Relaxed structures: Ge0.875Sn0.125/Si on Si0.5Ge0.5(001)

Each layer is strained to the substrate's lattice, and an alloy is one quasirandom cell.

A superlattice of the two layers (Ge43Si48Sn5), relaxed in r2SCAN:
96
Lattice="7.8362 0 0 0 7.8362 0 0 0 33.8542" pbc="T T T"
Ge 3.938 3.917 0.75
Ge 7.819 3.944 0.719
Ge 7.833 7.804 0.741
Ge 3.927 7.833 0.77
Ge 1.946 3.946 2.138
Ge 5.894 3.931 2.215
Ge 1.948 7.805 2.194
Ge 5.895 7.815 2.219
Ge 1.878 1.986 3.53
Ge 5.966 1.955 3.628
Ge 1.975 5.844 3.654
Ge 5.869 5.871 3.702
Ge 0.054 1.981 5.103
Sn 3.874 1.975 5.118
Ge 0.026 5.853 5.102
Ge 3.898 5.841 5.165
Ge 0.105 7.826 6.5
Ge 0.03 3.928 6.597
Ge 3.792 7.756 6.628
Ge 3.905 3.975 6.727
Sn 5.906 0.051 8.045
Ge 5.924 3.9 8.067
Ge 1.927 3.952 8.149
Ge 1.908 7.793 8.135
Ge 1.881 1.953 9.538
Ge 5.978 2.058 9.612
Ge 1.936 5.875 9.667
Sn 5.872 5.813 9.763
Ge 0.032 1.981 11.123
Sn 3.908 1.977 11.128
Ge 0.105 5.865 11.231
Ge 3.792 5.862 11.256
Ge 0.023 0.01 12.602
Ge 0.049 3.914 12.637
Ge 3.896 7.782 12.718
Ge 3.869 3.973 12.755
Ge 5.914 3.954 14.082
Ge 1.92 7.834 14.129
Ge 5.915 7.802 14.081
Ge 1.919 3.925 14.178
Ge 5.963 1.96 15.471
Ge 1.869 1.949 15.552
Ge 1.932 5.891 15.612
Ge 5.904 5.878 15.589
Sn 3.938 1.956 17.046
Ge 7.813 1.956 17.045
Ge 3.923 5.883 17.038
Ge 7.83 5.882 17.076
Si 7.829 3.916 18.45
Si 7.825 0.004 18.457
Si 3.923 4.013 18.52
Si 3.926 7.743 18.528
Si 1.943 3.935 19.811
Si 5.891 3.939 19.824
Si 1.943 7.82 19.814
Si 5.891 7.816 19.832
Si 1.961 1.96 21.14
Si 5.874 1.961 21.147
Si 1.934 5.877 21.173
Si 5.901 5.876 21.186
Si 0.001 1.96 22.487
Si 3.916 1.96 22.49
Si 0.002 5.876 22.535
Si 3.915 5.876 22.492
Si 0.001 0.009 23.847
Si 3.917 0 23.834
Si 0.001 3.908 23.848
Si 3.917 3.917 23.834
Si 1.962 0.003 25.181
Si 5.875 0.003 25.18
Si 1.962 3.914 25.181
Si 5.875 3.914 25.18
Si 1.962 1.959 26.522
Si 5.875 1.959 26.523
Si 1.96 5.876 26.518
Si 5.878 5.876 26.519
Si 0.002 1.959 27.86
Si 3.917 1.959 27.86
Si 0.002 5.875 27.861
Si 3.918 5.875 27.86
Si 0.003 0 29.2
Si 3.916 0.002 29.196
Si 0.002 3.916 29.204
Si 3.918 3.914 29.2
Si 1.963 0.001 30.543
Si 5.875 0.003 30.53
Si 1.963 3.913 30.546
Si 5.875 3.912 30.539
Si 1.96 1.956 31.895
Si 5.879 1.952 31.883
Si 1.969 5.876 31.879
Si 5.869 5.881 31.862
Si 3.926 1.952 33.227
Si 7.832 1.952 33.23
Si 3.929 5.879 33.222
Si 7.828 5.88 33.179
